Relaxed structures: P-31m CaSb2O6(10-12) on I41/a SrMoO4(001)

1 cell of CaSb2O6(10-12) on 2 of SrMoO4(001), with [1-210] along [100]; the film is strained by +3.9% and +2.6% in the plane and −2.8% along its normal. The learned potential PET-MAD placed the film on the substrate, for up to three pairs of terminations. DFT then relaxed up to 6 Å on each side of the interface, with the rest of the substrate held and the rest of the film rigid, and the same atoms of each slab alone.

The interface (9 Ca, 14 Mo, 110 O, 18 Sb and 14 Sr atoms), relaxed in r2SCAN+rVV10:
165
Lattice="5.3917 0 0 0 10.7834 0 0 0 53.76" pbc="T T F"
O 4.553 1.185 6.91
O 0.833 4.214 6.908
O 4.553 6.576 6.91
O 0.833 9.606 6.908
Mo 5.388 0.002 7.897
Sr 2.691 2.696 7.878
Mo 5.388 5.394 7.897
Sr 2.691 8.088 7.878
O 1.288 0.849 8.818
O 4.1 4.542 8.817
O 1.288 6.241 8.818
O 4.1 9.933 8.817
O 4.12 1.903 9.836
O 1.27 3.488 9.837
O 4.12 7.295 9.836
O 1.27 8.88 9.837
Sr 2.694 0 10.803
Mo 5.391 2.695 10.795
Sr 2.694 5.392 10.803
Mo 5.391 8.087 10.795
O 0.76 1.437 11.783
O 4.63 3.954 11.782
O 0.76 6.829 11.783
O 4.63 9.346 11.782
O 3.457 1.424 12.804
O 1.934 3.968 12.804
O 3.457 6.816 12.804
O 1.934 9.359 12.804
Sr 0 0 13.784
Mo 2.696 2.696 13.784
Sr 0 5.392 13.784
Mo 2.696 8.088 13.784
O 1.424 1.934 14.764
O 3.968 3.457 14.764
O 1.424 7.326 14.764
O 3.968 8.849 14.764
O 3.968 0.761 15.777
O 1.424 4.63 15.777
O 3.968 6.153 15.777
O 1.424 10.022 15.777
Mo 2.696 0 16.758
Sr 0 2.696 16.758
Mo 2.696 5.392 16.758
Sr 0 8.088 16.758
O 1.934 1.272 17.738
O 3.457 4.12 17.738
O 1.934 6.663 17.738
O 3.457 9.511 17.738
O 4.63 1.272 18.751
O 0.761 4.12 18.751
O 4.63 6.663 18.751
O 0.761 9.512 18.751
Mo 0 0 19.731
Sr 2.696 2.696 19.731
Mo 0 5.392 19.731
Sr 2.696 8.088 19.731
O 1.272 0.761 20.711
O 4.12 4.63 20.711
O 1.272 6.153 20.711
O 4.12 10.022 20.711
O 1.235 3.44 21.694
O 4.111 7.365 21.743
O 4.14 1.898 21.751
O 1.277 8.87 21.752
Sr 2.7 5.403 22.647
Mo 0.009 2.677 22.724
Mo 5.387 8.118 22.722
Sr 2.698 10.75 22.757
O 0.786 1.42 23.731
O 4.564 3.934 23.658
O 0.786 6.866 23.691
O 4.676 9.365 23.76
O 1.797 3.932 24.437
O 3.473 1.361 24.699
O 3.42 6.716 24.668
O 2.039 9.439 24.975
Mo 2.592 2.705 25.448
Sr 0.079 5.434 25.621
Mo 2.764 7.992 25.731
Sr 5.377 0.021 25.972
O 3.783 3.727 26.369
O 1.355 2.123 26.497
O 1.546 7.255 26.75
O 4.164 8.439 26.728
O 4.101 1.563 27.757
O 5.165 5.158 28.081
Sb 4.257 3.518 28.368
O 0.794 10.65 28.536
Ca 4.763 7.39 28.817
O 2.587 3.932 28.998
O 3.589 9.718 29.149
Sb 4.585 0.66 29.468
O 5.239 2.553 29.805
O 1.221 8.203 29.897
Sb 1.89 10.098 30.118
O 2.867 1.031 30.441
O 3.553 6.729 30.717
Ca 1.805 3.349 30.927
O 0.218 10.767 31.037
O 0.836 5.682 31.267
Sb 1.859 7.387 31.602
O 2.552 9.255 31.819
O 3.844 4.175 32.07
Sb 4.551 6.046 32.311
O 0.155 7.77 32.607
O 0.792 2.623 32.887
Ca 4.53 10.07 33.019
O 2.855 6.698 33.181
O 3.519 1.581 33.441
Sb 4.505 3.32 33.745
O 5.205 5.202 33.994
O 1.118 0.059 34.208
Sb 1.818 1.94 34.456
O 2.804 3.676 34.764
O 3.501 9.293 35.001
Ca 1.815 5.947 35.164
O 0.126 2.606 35.326
O 0.824 8.219 35.566
Sb 1.809 9.958 35.87
O 2.509 1.057 36.119
O 3.814 6.697 36.333
Sb 4.514 8.578 36.581
O 0.108 10.314 36.889
O 0.805 5.148 37.126
Ca 4.511 1.802 37.289
O 2.822 9.244 37.451
O 3.519 4.074 37.691
Sb 4.505 5.813 37.996
O 5.205 7.695 38.245
O 1.118 2.552 38.458
Sb 1.818 4.433 38.706
O 2.804 6.169 39.014
O 3.501 1.003 39.251
Ca 1.815 8.44 39.415
O 0.126 5.099 39.576
O 0.824 10.712 39.816
Sb 1.809 1.668 40.121
O 2.509 3.55 40.37
O 3.814 9.19 40.583
Sb 4.514 0.288 40.831
O 0.108 2.024 41.139
O 0.805 7.641 41.376
Ca 4.492 4.289 41.608
O 2.837 0.983 41.691
O 3.51 6.586 41.989
Sb 4.501 8.327 42.24
O 5.209 10.196 42.487
O 1.065 5.132 42.825
Sb 1.805 6.983 42.989
O 2.838 8.687 43.315
Ca 1.779 0.344 43.637
O 3.407 3.646 43.604
O 0.113 7.68 43.843
O 0.701 2.588 44.196
Sb 1.718 4.282 44.539
O 3.78 1.021 44.65
O 2.404 6.21 44.746
Sb 4.387 2.929 45.23
O 0.005 4.687 45.537
O 1.079 10.375 45.556
Ca 4.333 7.062 45.655
Sb 4.737 0.007 46.036
O 2.761 3.652 46.086
O 3.973 9.162 46.53
O 4.867 1.798 46.83

The strained slab of P-31m CaSb2O6(10-12) alone (9 Ca, 54 O and 18 Sb atoms), relaxed in r2SCAN+rVV10:
81
Lattice="5.3917 0 0 0 10.7834 0 0 0 33.6" pbc="T T F"
O 4.169 1.766 7.267
O 5.065 5.171 7.543
O 0.882 10.705 8.015
Sb 4.301 3.555 8.056
Ca 4.718 7.278 8.409
O 2.581 3.975 8.55
O 3.634 9.682 8.553
Sb 4.651 0.642 8.87
O 1.244 8.154 9.339
O 5.26 2.546 9.445
Sb 1.928 10.081 9.556
O 2.945 0.982 9.904
O 3.538 6.683 10.23
Ca 1.865 3.232 10.464
O 0.242 10.718 10.491
O 0.805 5.677 10.754
Sb 1.843 7.374 11.085
O 2.575 9.224 11.266
O 3.839 4.166 11.595
Sb 4.542 6.037 11.835
O 0.143 7.771 12.093
O 0.797 2.609 12.405
Ca 4.537 10.083 12.48
O 2.838 6.693 12.679
O 3.526 1.57 12.955
Sb 4.512 3.309 13.259
O 5.212 5.191 13.508
O 1.125 0.048 13.721
Sb 1.825 1.929 13.97
O 2.811 3.665 14.277
O 3.508 9.283 14.514
Ca 1.822 5.937 14.678
O 0.134 2.595 14.84
O 0.831 8.208 15.08
Sb 1.816 9.947 15.384
O 2.516 1.046 15.633
O 3.821 6.686 15.847
Sb 4.521 8.568 16.095
O 0.115 10.303 16.403
O 0.812 5.137 16.64
Ca 4.518 1.791 16.803
O 2.829 9.233 16.965
O 3.526 4.063 17.205
Sb 4.512 5.802 17.51
O 5.212 7.684 17.758
O 1.125 2.541 17.972
Sb 1.825 4.422 18.22
O 2.811 6.158 18.528
O 3.508 0.992 18.765
Ca 1.822 8.43 18.929
O 0.134 5.088 19.09
O 0.831 10.701 19.33
Sb 1.816 1.657 19.635
O 2.516 3.539 19.884
O 3.821 9.18 20.097
Sb 4.521 0.277 20.345
O 0.115 2.013 20.653
O 0.812 7.63 20.89
Ca 4.5 4.278 21.122
O 2.844 0.972 21.205
O 3.517 6.575 21.503
Sb 4.508 8.317 21.754
O 5.216 10.186 22.001
O 1.072 5.122 22.339
Sb 1.812 6.973 22.503
O 2.845 8.676 22.829
O 3.414 3.635 23.118
Ca 1.786 0.334 23.151
O 0.12 7.67 23.357
O 0.708 2.577 23.71
Sb 1.725 4.271 24.053
O 3.787 1.011 24.164
O 2.411 6.2 24.26
Sb 4.394 2.918 24.744
O 0.013 4.677 25.051
O 1.086 10.364 25.07
Ca 4.34 7.051 25.169
O 2.768 3.641 25.6
Sb 4.744 10.78 25.55
O 3.98 9.152 26.044
O 4.874 1.787 26.344
